Relaxed structures: amorphous SiO2/HfO2 with an oxide layer of 50% Nb and 50% Pm

Each slab has the added oxide between SiO2 below and HfO2 above. Learned potentials melted, quenched and relaxed it. DFT then relaxed only its middle, for up to 12 steps.

A slab (Hf24Nb4O112Pm4Si24), relaxed in r2SCAN:
168
Lattice="10.5 0 0 0 10.5 0 0 0 30" pbc="T T F"
O 4.976 3.59 5.5
O 7.311 4.863 5.551
O 5.118 6.359 5.56
O 6.064 8.851 5.612
O 5.819 0.955 5.701
O 8.28 0.032 5.832
O 8.697 2.614 5.806
O 0.345 1.408 5.878
O 3.318 1.573 5.978
Si 5.746 4.946 6.016
O 3.46 8.271 6.215
Si 6.719 10.214 6.236
Si 4.845 2.131 6.251
O 9.864 5.05 6.309
Si 5.002 7.804 6.289
Si 9.296 1.217 6.382
Si 8.514 4.124 6.363
Si 1.825 1.175 6.556
O 1.703 10.051 6.561
O 1.164 7.209 6.767
Si 2.095 8.552 7.041
Si 0.31 5.913 7.341
O 5.679 4.941 7.649
O 1.847 2.175 7.844
O 5.481 2.404 7.762
O 7.958 3.794 7.86
O 5.318 7.782 7.889
O 6.62 9.999 7.874
O 9.252 0.925 8.011
O 1.253 4.799 8.073
Si 6.4 3.652 8.333
O 9.771 6.56 8.366
O 2.117 8.838 8.64
Si 1.799 3.466 8.822
Si 5.643 9.071 8.823
O 8.858 8.914 9.04
O 4.357 10.012 9.141
Si 9.159 10.497 9.319
Si 9.659 7.579 9.633
O 2.979 4.101 9.712
Si 2.946 9.662 9.746
O 6.231 3.607 9.924
O 0.111 0.107 10.003
O 2.519 0.676 10.081
O 0.873 2.739 10.059
O 0.673 7.69 10.132
O 6.142 8.826 10.339
O 8.198 0.57 10.49
Si 1.113 1.224 10.611
O 2.994 8.565 10.938
O 6.955 5.857 11.025
Si 5.952 4.629 11.149
O 9.025 7.131 11.062
Si 3.054 4.76 11.234
O 4.543 5.376 11.174
Si 1.714 7.642 11.347
O 2.101 6.072 11.583
Si 5.622 9.431 11.791
O 4.601 0.155 11.939
Si 8.251 0.391 12.111
Si 8.075 6.325 12.063
O 1.152 0.876 12.211
O 3.006 3.586 12.321
O 6.162 3.763 12.516
O 6.985 10.004 12.506
O 5.157 8.088 12.633
O 1.061 8.504 12.568
O 8.175 1.901 12.712
O 8.615 4.928 12.762
O 9.498 10.115 12.799
Pm 4.468 2.083 13.033
Si 0.612 10.025 13.012
O 7.535 7.244 13.286
Nb 7.878 3.46 13.764
Si 6.078 7.712 13.901
O 1.134 10.157 14.514
O 6.33 2.563 14.709
O 9.541 2.948 14.713
O 6.043 9.011 14.83
O 5.623 6.433 14.867
O 3.726 1.765 15.312
O 7.749 4.702 15.375
Pm 2.549 10.321 16.106
O 8.313 7.388 16.233
Hf 5.236 2.431 16.342
Pm 7.461 9.612 16.332
O 8.495 1.126 16.359
Nb 9.871 2.285 16.431
Nb 7.085 6.099 16.355
Pm 3.847 6.352 16.6
O 0.819 1.154 16.812
O 2.152 7.938 16.762
O 5.38 4.461 16.92
O 5.77 0.657 16.999
O 5.733 7.571 17.095
O 0.089 4.048 17.164
O 7.307 5.809 18.348
O 2.123 5.768 18.355
Hf 0.974 7.916 18.399
O 9.577 2.168 18.544
O 2.03 9.873 18.461
O 4.472 2.51 18.591
O 10.026 9.45 18.615
O 6.961 2.581 18.68
O 10.161 6.271 18.728
O 7.192 9.526 18.651
O 1.661 2.691 18.834
Nb 0.748 4.482 18.842
O 4.658 6.117 18.845
O 4.65 9.54 18.834
Hf 0.657 0.837 19.001
Hf 5.916 0.775 19.049
Hf 5.905 4.297 19.006
Hf 5.858 7.894 19.078
O 2.128 7.82 20.033
Hf 8.672 6.091 20.144
Hf 8.44 2.521 20.164
Hf 3.194 2.606 20.218
Hf 8.658 9.472 20.184
Hf 3.228 9.632 20.222
Hf 3.239 6.069 20.261
O 7.407 7.684 20.339
O 7.413 0.766 20.44
O 9.968 4.269 20.409
O 7.432 4.373 20.417
O 2.101 0.845 20.495
O 2.109 4.413 20.496
O 4.645 4.265 20.641
O 9.915 0.755 20.656
O 4.618 0.856 20.664
O 4.581 7.822 20.729
O 9.865 7.828 20.73
O 3.502 2.561 22.329
O 8.753 2.557 22.328
O 3.504 6.054 22.324
O 8.752 6.059 22.324
O 3.502 9.57 22.321
O 8.75 9.569 22.32
O 0.777 2.559 22.528
O 6.028 2.556 22.518
O 0.774 6.056 22.521
O 6.026 6.052 22.525
O 0.775 9.56 22.518
O 6.024 9.555 22.521
Hf 4.909 0.806 22.81
Hf 10.159 0.809 22.813
Hf 4.909 4.302 22.815
Hf 10.161 4.306 22.816
Hf 4.915 7.804 22.811
Hf 10.162 7.809 22.808
Hf 2.246 2.557 23.915
Hf 7.492 2.553 23.911
Hf 2.247 6.056 23.907
Hf 7.497 6.053 23.91
Hf 2.246 9.561 23.905
Hf 7.497 9.558 23.907
O 1.093 0.806 24.339
O 3.535 0.809 24.284
O 6.342 0.806 24.336
O 8.784 0.805 24.285
O 1.096 4.31 24.342
O 3.537 4.308 24.288
O 6.345 4.301 24.34
O 8.785 4.308 24.284
O 1.1 7.809 24.33
O 3.539 7.81 24.277
O 6.35 7.804 24.336
O 8.789 7.81 24.277

A slab (Hf24Nb4O112Pm4Si24), relaxed in r2SCAN:
168
Lattice="10.5 0 0 0 10.5 0 0 0 31" pbc="T T F"
O 4.485 0.013 5.466
O 4.401 7.62 5.529
O 4.502 2.638 6.012
O 2.312 8.982 6.106
Si 3.951 9.093 6.065
O 3.802 5.15 6.208
Si 5.057 1.201 6.463
O 6.688 1.162 6.628
O 2.048 3.235 6.84
Si 4.222 6.594 6.809
Si 3.596 3.694 6.857
O 0.42 6.954 7.243
Si 1.615 8.083 7.315
O 8.996 0.065 7.515
O 10.227 4.294 7.466
O 4.698 9.013 7.529
O 5.656 6.439 7.552
O 8.428 6.353 7.741
O 2.917 7.122 7.724
Si 7.608 0.792 7.944
Si 0.862 3.185 7.941
O 4.47 0.941 7.98
Si 9.959 5.845 7.982
O 0.477 1.61 8.123
O 0.916 9.347 8.116
Si 10.395 0.1 8.377
O 4.059 3.789 8.404
Si 6.963 6.134 8.444
O 6.933 4.547 8.735
Si 5.059 10.08 8.677
O 8.03 2.126 8.816
O 6.671 10.283 8.843
O 1.39 3.783 9.367
O 0.026 6.354 9.502
Si 7.065 3.209 9.617
O 6.892 6.905 9.845
Si 4.146 3.243 9.919
O 9.801 10.268 9.882
O 5.618 2.585 9.957
O 2.331 7.959 10.057
O 4.46 9.581 10.09
O 3.206 2.09 10.532
Si 0.97 7.188 10.527
O 9.892 4.198 10.678
Si 0.763 3.434 10.809
O 3.875 4.606 10.82
O 2.105 10.293 10.94
Si 3.159 9.069 10.954
O 0.669 1.879 11.141
O 7.5 3.652 11.101
Si 9.504 9.418 11.226
O 8.09 8.601 11.304
Si 7.419 7.123 11.362
O 0.119 8.234 11.417
Si 2.171 1.279 11.516
O 1.642 6.239 11.652
Si 8.74 4.407 11.775
Si 2.789 5.133 11.897
O 8.51 6.004 11.865
O 1.708 3.904 12.099
O 6.172 6.915 12.374
O 3.502 8.7 12.489
O 9.621 10.391 12.503
O 9.24 3.537 13.041
O 2.381 1.417 13.079
O 6.792 1.605 13.119
O 3.581 5.671 13.174
O 6.649 4.416 13.822
Nb 5.377 5.86 13.879
Nb 7.634 2.731 14.14
Pm 5.445 9.58 14.083
O 7.643 9.629 14.079
Si 9.122 10.238 14.065
Pm 0.876 2.714 14.193
Pm 1.736 8.185 14.336
O 9.339 1.334 14.659
O 5.411 7.381 14.82
O 10.224 9.268 14.804
O 1.441 4.759 15.29
O 3.252 9.683 15.251
O 8.873 4.299 15.38
O 4.57 4.786 15.425
O 4.07 1.717 15.623
O 1.449 1.072 15.742
O 6.825 2.142 15.761
O 10.346 6.843 15.758
Si 2.979 0.606 16.037
O 2.762 7.293 16.106
Nb 10.095 5.024 16.401
O 5.627 9.772 16.494
O 8.461 10.188 16.485
Hf 5.168 3.171 16.609
Hf 2.886 5.342 16.564
O 0.252 3.145 16.823
Hf 9.293 8.246 16.763
Hf 10.147 1.052 16.916
O 7.589 6.97 16.877
Nb 6.903 0.454 17.294
O 4.822 6.664 17.489
Hf 3.923 8.595 17.454
O 3.188 0.133 17.611
O 3.511 3.619 17.629
O 0.129 9.703 17.569
O 6.453 4.544 17.667
Si 6.385 6.207 17.706
O 8.502 1.841 17.869
O 1.426 5.351 18.039
O 5.729 1.878 18.137
O 9.269 4.716 18.195
O 9.817 7.444 18.481
O 0.873 1.461 18.579
O 2.277 8.236 18.584
O 7.154 10.076 18.845
Hf 0.388 3.518 18.917
Pm 3.29 1.835 19.344
Hf 7.603 3.04 19.309
O 6.7 6.666 19.256
O 4.829 8.784 19.33
Hf 0.865 9.841 19.478
Hf 8.705 6.239 19.667
Hf 1.738 6.659 19.694
O 9.578 2.719 20.221
O 0.11 5.491 20.346
O 3.443 5.775 20.309
O 7.79 4.614 20.422
O 6.729 1.774 20.536
O 1.713 3.345 20.452
O 9.738 9.996 20.463
Hf 5.996 10.186 20.504
Hf 5.085 7.093 20.688
O 4.4 3.134 20.823
O 1.059 8.192 20.83
O 1.625 0.696 20.986
O 4.232 0.529 21.129
O 9.046 7.304 21.392
O 6.538 8.489 21.362
Hf 0.229 2.285 21.866
Hf 3.028 4.13 21.927
O 3.733 7.868 21.869
Hf 5.604 2.289 22.26
O 6.083 6.189 22.256
Hf 10.254 9.244 22.281
O 6.429 0.272 22.442
Hf 10.368 5.891 22.389
O 1.884 5.642 22.587
Hf 2.787 0.551 22.822
O 9.977 3.976 22.868
Hf 7.65 7.594 22.903
O 9.936 0.808 22.965
O 2.035 2.479 22.994
O 4.669 4.103 23.096
O 1.502 9.606 23.126
O 7.457 2.683 23.16
O 0.415 7.517 23.373
Hf 2.507 7.675 23.377
O 8.592 9.273 23.521
O 4.504 1.294 23.646
O 8.713 6.016 23.61
Hf 8.225 0.932 24.08
Hf 5.311 5.816 24.119
O 3.624 9.407 24.078
Hf 5.543 9.858 24.059
O 6.109 7.887 24.23
Hf 8.35 4.059 24.294
O 3.557 6.547 24.621
O 6.695 4.817 25.093
O 6.783 0.24 25.25
O 8.948 2.403 25.199

A slab (Hf24Nb4O112Pm4Si24), relaxed in r2SCAN:
168
Lattice="10.5 0 0 0 10.5 0 0 0 30" pbc="T T F"
O 0.985 2.749 5.372
O 1.237 5.369 5.499
O 4.037 5.784 5.57
O 2.121 0.061 5.746
O 10.129 0.573 5.747
O 2.299 7.861 5.724
O 9.185 4.072 5.955
Si 2.515 6.272 6.047
Si 1.067 1.28 6.081
O 7.373 2.01 6.134
Si 0.334 4.105 6.069
O 6.572 4.59 6.058
O 6.233 7.219 6.118
O 8.583 8.67 6.051
Si 5.492 5.781 6.384
Si 7.741 3.559 6.585
Si 1.964 9.177 6.621
O 6.373 9.893 6.591
Si 9.562 9.841 6.659
Si 7.108 8.425 6.75
Si 7.122 0.737 7.149
O 0.416 9.106 7.171
O 1.441 1.63 7.65
O 8.574 0.166 7.676
O 0.587 4.054 7.67
O 2.531 6.176 7.664
O 5.068 5.57 7.944
O 2.905 9.26 7.947
O 7.752 3.458 8.241
O 3.155 3.699 8.214
O 7.347 8.009 8.31
O 6.284 1.317 8.405
Si 1.657 3.068 8.386
Si 3.575 5.255 8.499
O 3.504 1.128 9.3
Si 6.919 2.542 9.288
Si 2.891 10.062 9.378
O 9.133 9.511 9.712
Si 7.813 8.56 9.757
O 1.324 9.889 9.801
O 5.505 3.131 9.864
O 1.304 2.726 9.971
O 3.499 5.49 10.084
Si 4.418 2.01 10.346
O 3.958 9.291 10.335
O 7.913 2.049 10.436
O 6.605 9.348 10.462
O 8.287 7.301 10.637
Si 10.43 9.857 10.607
O 10.216 0.89 11.19
O 5.246 0.961 11.225
Si 5.254 9.818 11.2
O 3.384 3.042 11.258
Si 1.809 2.129 11.451
Si 3.142 4.769 11.482
Si 9.028 1.977 11.604
O 2.449 0.701 11.712
O 9.621 3.48 11.731
O 1.563 4.907 11.736
O 10.437 8.621 11.692
Si 9.268 7.445 11.919
O 9.89 6.01 12.143
Si 0.105 4.584 12.437
O 4.045 5.288 12.666
O 5.092 9.363 12.713
O 8.377 1.388 12.945
O 1.255 2.673 12.86
O 8.334 7.95 13.152
Pm 2.861 9.915 13.549
O 0.057 4.496 14.07
O 3.452 7.773 14.223
O 9.567 9.899 14.346
Si 8.73 0.806 14.444
Nb 3.973 6.049 14.518
Si 9.051 8.368 14.599
O 5.798 6.178 14.795
O 10.275 7.33 14.787
Pm 5.937 8.657 14.78
O 1.662 0.614 15.033
Hf 1.015 2.631 14.998
O 2.743 4.652 15.008
O 7.281 0.442 15.107
O 9.674 1.882 15.171
O 4.289 0.075 15.281
Nb 10.205 5.585 15.735
O 7.93 8.271 15.704
O 8.526 5.38 16.274
O 2.442 2.538 16.48
O 0.521 3.985 16.507
O 3.969 6.343 16.57
Hf 2.902 0.577 16.676
Hf 6.237 0.714 16.843
O 1.096 6.337 16.831
O 5.472 9.092 17.041
O 7.007 2.617 17.107
Hf 2.545 4.8 17.052
Pm 6.359 5.179 17.074
O 4.525 1.288 17.689
O 4.416 3.955 17.765
O 2.587 9.333 17.811
Hf 4.279 8.039 18.214
O 7.15 0.399 18.542
O 5.71 6.698 18.736
Pm 0.811 7.786 18.651
O 2.746 6.564 18.846
O 9.469 6.642 18.824
Hf 7.801 2.517 18.948
O 2.125 3.931 18.935
O 2.336 1.443 18.998
O 9.713 1.375 18.985
Nb 4.101 2.673 19.145
O 9.49 3.791 19.24
O 7.033 4.416 19.281
Nb 0.619 2.763 19.608
O 5.834 2.154 19.661
O 4.399 9.455 19.868
O 0.715 9.546 20.187
Hf 6.159 0.12 20.401
O 4.27 4.17 20.425
Hf 5.928 5.646 20.446
Hf 9.463 5.555 20.37
Hf 2.581 10.482 20.412
Hf 9.409 0.024 20.534
Hf 2.547 5.417 20.515
O 7.754 9.454 20.616
O 0.775 6.62 20.836
O 7.871 1.516 20.925
O 0.747 4.064 20.935
O 4.003 1.347 20.952
O 0.76 1.442 21.004
O 7.722 6.422 21.014
O 4.17 6.649 21.028
O 2.474 0.227 22.603
O 5.983 0.23 22.601
O 9.484 0.23 22.597
O 2.472 5.479 22.605
O 5.981 5.484 22.601
O 9.479 5.483 22.608
O 2.477 2.751 22.803
O 5.98 2.755 22.794
O 9.478 2.757 22.795
O 2.487 8.004 22.8
O 5.986 8.007 22.792
O 9.489 8.005 22.8
Hf 0.726 1.637 23.086
Hf 4.23 1.639 23.089
Hf 7.731 1.639 23.082
Hf 0.736 6.887 23.094
Hf 4.236 6.89 23.087
Hf 7.736 6.89 23.088
Hf 2.478 4.222 24.189
Hf 5.981 4.224 24.183
Hf 9.478 4.223 24.188
Hf 2.487 9.473 24.189
Hf 5.989 9.472 24.184
Hf 9.489 9.475 24.184
O 0.73 0.261 24.558
O 4.232 0.264 24.557
O 7.74 0.264 24.552
O 0.724 3.07 24.615
O 4.232 3.074 24.614
O 7.728 3.073 24.611
O 0.73 5.512 24.565
O 4.228 5.514 24.555
O 7.727 5.515 24.561
O 0.741 8.32 24.621
O 4.242 8.322 24.615
O 7.735 8.323 24.613

A slab (Hf24Nb4O112Pm4Si24), relaxed in r2SCAN:
168
Lattice="10.5 0 0 0 10.5 0 0 0 30" pbc="T T F"
O 3.092 10.142 5.448
O 5.09 1.649 5.465
O 2.459 2.173 5.481
O 7.808 2.2 5.73
O 2.63 7.328 5.755
Si 3.602 1.123 5.95
O 10.441 2.784 6.045
O 6.095 4.151 5.992
O 2.141 4.635 6.138
O 9.418 0.23 6.208
Si 6.279 2.517 6.182
O 0.182 6.115 6.2
Si 3.26 8.761 6.298
Si 1.507 3.139 6.377
Si 9.194 1.832 6.506
Si 1.749 6.162 6.53
O 4.846 8.746 6.521
O 8.343 5.433 6.637
O 9.32 8.074 6.765
O 6.265 6.781 6.937
Si 6.777 5.261 6.982
Si 9.443 6.507 7.136
O 7.219 9.412 7.06
Si 8.832 9.543 7.161
Si 6.088 8.315 7.427
O 3.617 1.126 7.581
O 6.202 2.205 7.781
O 2.619 8.9 7.775
O 1.699 2.822 7.972
O 8.988 1.961 8.131
O 1.749 6.509 8.138
O 6.53 4.688 8.482
Si 3.077 2.262 8.608
O 4.138 3.494 8.708
O 9.324 9.931 8.66
O 9.465 6.393 8.768
Si 2.61 7.685 8.85
Si 5.746 3.326 8.859
O 5.972 8.357 9.06
O 3.969 6.852 9.164
Si 9.448 0.917 9.287
O 0.445 0.94 9.822
O 2.989 1.544 10.024
O 1.793 8.275 10.101
Si 4.995 7.683 10.167
O 6.173 2.745 10.338
Si 9.447 6.253 10.382
O 8.466 1.321 10.498
Si 1.632 1.277 10.853
O 0.13 5.312 10.924
O 8.022 5.62 10.888
Si 6.981 1.546 11.033
O 4.106 8.768 11.02
O 6.278 0.055 11.175
O 9.456 7.733 11.162
O 5.735 6.756 11.254
Si 2.514 8.915 11.406
O 1.258 2.696 11.497
O 1.977 10.424 11.708
Si 6.966 6.027 12.037
Nb 0.376 4.111 12.492
O 2.149 7.951 12.625
Si 8.942 8.179 12.631
O 7.117 1.584 12.731
O 9.17 3.706 12.677
Si 6.802 10.407 12.731
O 8.245 9.646 12.778
O 7.685 7.192 13.031
O 6.519 5.002 13.175
O 0.952 5.726 13.518
O 10.16 8.079 13.716
Si 1.205 7.309 13.767
O 0.889 2.883 13.947
O 5.778 9.964 13.87
O 3.363 0.981 14.385
Pm 7.612 3.301 14.412
O 3.307 3.774 14.715
O 8.95 5.132 15.046
Nb 2.199 2.244 15.094
O 1.75 7.802 15.177
Pm 6.612 6.547 15.305
Nb 4.944 0.333 15.473
O 5.602 2.011 15.559
O 0.91 0.768 15.818
O 6.389 4.473 15.842
Hf 4.508 4.1 16.236
O 4.404 6.14 16.229
O 0.497 3.494 16.4
Pm 0.147 8.819 16.357
Nb 9.926 5.037 16.583
O 6.24 9.936 16.551
O 8.933 10.447 16.552
O 3.536 10.22 16.709
O 8.482 2.908 16.826
O 3.088 2.543 16.905
O 8.211 6.847 16.862
Hf 10.085 1.637 16.982
O 0.482 6.514 17.004
Pm 2.886 6.592 17.905
Hf 7.609 10.122 18.02
O 4.092 4.462 18.248
O 1.605 9.093 18.248
Si 3.081 9.92 18.227
O 9.25 4.864 18.435
O 6.474 1.45 18.524
O 0.951 1.731 18.477
O 1.544 4.739 18.716
O 6.749 4.891 18.725
O 6.721 8.309 18.68
O 9.28 8.756 18.692
Hf 2.598 3.019 18.825
Hf 7.833 3.124 18.83
Hf 7.957 6.675 18.834
O 3.985 8.697 18.781
O 8.956 1.114 18.874
O 3.459 0.726 19.18
O 4.149 6.489 19.933
Hf 5.193 4.811 20.049
Hf 0.233 8.342 20.036
Hf 5.248 1.393 20.124
Hf 0.1 4.944 20.094
Hf 5.352 8.168 20.144
Hf 10.455 1.517 20.197
O 9.408 6.662 20.219
O 4.027 3.062 20.287
O 9.275 3.242 20.265
O 1.353 6.718 20.524
O 6.543 3.038 20.575
O 1.294 3.068 20.63
O 6.599 6.584 20.625
O 6.164 10.105 20.589
O 0.843 10.172 20.633
O 0.06 1.376 22.247
O 0.056 4.872 22.248
O 0.058 8.374 22.249
O 5.31 1.371 22.259
O 5.306 4.866 22.261
O 5.307 8.362 22.261
O 2.59 1.371 22.443
O 2.585 4.875 22.445
O 2.587 8.373 22.445
O 7.838 1.369 22.453
O 7.832 4.866 22.461
O 7.836 8.368 22.456
Hf 1.472 3.122 22.726
Hf 6.721 3.116 22.748
Hf 1.471 6.623 22.729
Hf 6.721 6.617 22.747
Hf 1.472 10.123 22.729
Hf 6.724 10.118 22.743
Hf 4.056 1.369 23.84
Hf 9.313 1.37 23.838
Hf 4.054 4.87 23.841
Hf 9.313 4.867 23.84
Hf 4.054 8.37 23.841
Hf 9.311 8.369 23.839
O 0.108 3.122 24.205
O 5.351 3.116 24.22
O 0.107 6.62 24.206
O 5.352 6.615 24.22
O 0.106 10.125 24.204
O 5.351 10.119 24.21
O 2.909 3.122 24.256
O 8.166 3.116 24.273
O 2.909 6.624 24.261
O 8.167 6.62 24.269
O 2.908 10.121 24.264
O 8.165 10.121 24.269

A slab (Hf24Nb4O112Pm4Si24), relaxed in r2SCAN:
168
Lattice="10.5 0 0 0 10.5 0 0 0 30" pbc="T T F"
O 4.387 8.602 5.439
O 2.157 7.042 5.579
O 7.006 9.18 5.604
O 1.742 9.541 5.657
O 4.971 0.527 5.849
O 9.665 8.575 5.866
Si 2.89 8.423 6.014
Si 5.517 9.542 6.155
O 5.868 2.868 6.293
O 2.182 4.626 6.318
O 10.315 5.756 6.258
O 10.125 0.453 6.386
O 7.888 6.806 6.362
Si 8.16 8.385 6.438
O 8.047 4.34 6.463
Si 0.329 9.527 6.476
O 3.144 2.26 6.602
Si 1.388 6 6.556
Si 4.702 1.822 6.76
O 0.4 2.81 6.777
Si 8.85 5.644 6.927
Si 1.938 3.24 7.081
Si 7.188 3.207 7.185
O 8.286 2.009 7.341
Si 9.874 1.693 7.358
O 3.113 8.473 7.631
O 5.635 9.435 7.769
O 8.072 8.752 8.032
O 0.643 9.047 8.014
O 1.496 6.551 8.088
O 4.987 1.571 8.353
O 8.966 5.626 8.551
Si 1.843 8.073 8.555
O 1.97 3.516 8.666
O 6.578 3.609 8.655
O 10.328 1.296 8.843
O 4.105 5.728 8.934
Si 6.776 9.222 8.896
O 5.931 7.884 9.407
Si 5.486 2.617 9.503
Si 3.083 4.496 9.519
Si 5.12 6.61 9.876
O 4.213 3.462 10.035
Si 9.233 6.123 10.099
O 2.175 7.946 10.124
O 7.332 9.931 10.206
Si 10.194 1.056 10.41
O 8.509 7.552 10.489
O 0.214 6.473 10.559
O 6.321 5.806 10.72
O 9.868 9.978 10.673
O 5.868 1.746 10.834
O 2.341 5.187 10.761
O 9.02 2.089 10.918
O 8.873 4.812 10.992
Si 8.562 9.102 10.965
O 1.06 1.388 11.127
Si 1.715 6.687 11.13
O 4.363 6.98 11.33
Si 9.033 3.449 11.804
Si 5.674 6.404 12.121
Si 5.167 1.197 12.246
O 3.612 0.922 12.274
O 8.292 9.186 12.558
O 7.662 3.343 12.736
O 1.856 6.979 12.692
O 5.982 10.378 12.824
O 10.185 3.309 12.94
Pm 1.752 1.859 13.02
O 5.469 5.068 12.977
O 6.265 7.62 13.023
O 5.318 2.464 13.305
Si 6.87 9.115 13.328
Si 6.249 3.753 13.453
O 0.153 0.925 14.433
Pm 8.904 2.383 14.682
Pm 2.499 7.037 14.845
O 6.767 4.092 14.945
O 7.188 9.215 14.93
O 6.856 1.413 15.3
O 2.196 9.517 15.332
O 1.086 5.3 15.422
O 4.471 5.939 15.356
Hf 0.311 10.139 15.97
Nb 6.877 0.004 16.34
Nb 5.987 5.324 16.293
O 9.93 8.47 16.262
O 5.066 10.119 16.488
O 9.512 3.392 16.617
O 9.027 0.692 16.682
O 7.709 5.928 16.747
O 1.982 2.997 16.871
Nb 0.702 4.301 16.864
Hf 3.189 9.732 17.067
O 2.532 7.779 17.185
O 5.573 7.202 17.3
O 5.537 3.946 17.429
O 1.475 0.345 17.559
Pm 8.922 7.379 17.962
O 6.937 1.009 18.184
Hf 8.902 2.034 18.236
O 0.873 5.582 18.284
O 3.903 0.952 18.543
O 7.169 8.905 18.629
Hf 2.122 2.067 18.785
Hf 5.517 2.467 18.915
O 0.212 2.993 18.862
O 3.808 8.903 18.936
O 7.496 3.282 18.967
O 3.641 3.394 18.975
Nb 5.522 7.616 19.028
O 0.362 8.424 18.991
Hf 2.106 7.383 19.142
O 4.006 6.389 19.436
O 9.222 0.633 19.683
O 9.177 5.771 19.796
O 6.629 6.36 19.785
Hf 7.346 10.13 20.235
O 1.932 0.667 20.273
Hf 0.265 4.611 20.28
Hf 3.576 4.723 20.446
Hf 7.563 4.686 20.392
Hf 0.267 9.831 20.368
Hf 3.877 10.293 20.398
O 5.644 0.924 20.463
O 1.846 5.91 20.581
O 5.542 3.759 20.693
O 1.994 3.384 20.818
O 5.591 8.862 20.783
O 2.114 8.703 20.851
O 8.959 8.918 20.887
O 9.136 3.495 20.962
O 0.303 4.688 22.491
O 3.804 4.689 22.492
O 7.305 4.685 22.491
O 0.311 9.939 22.487
O 3.81 9.934 22.487
O 7.305 9.937 22.49
O 0.304 2.163 22.685
O 3.807 2.16 22.678
O 7.302 2.16 22.682
O 0.301 7.411 22.686
O 3.804 7.409 22.688
O 7.308 7.407 22.679
Hf 2.055 3.278 22.971
Hf 5.553 3.28 22.973
Hf 9.053 3.277 22.973
Hf 2.054 8.525 22.97
Hf 5.557 8.525 22.972
Hf 9.054 8.527 22.97
Hf 0.306 0.69 24.071
Hf 3.807 0.69 24.069
Hf 7.303 0.692 24.073
Hf 0.299 5.94 24.076
Hf 3.801 5.939 24.078
Hf 7.305 5.941 24.075
O 2.052 4.644 24.447
O 5.551 4.647 24.448
O 9.052 4.647 24.446
O 2.059 9.894 24.442
O 5.558 9.897 24.444
O 9.058 9.9 24.439
O 2.058 1.836 24.494
O 5.552 1.841 24.501
O 9.052 1.84 24.5
O 2.048 7.086 24.5
O 5.557 7.089 24.499
O 9.05 7.092 24.506
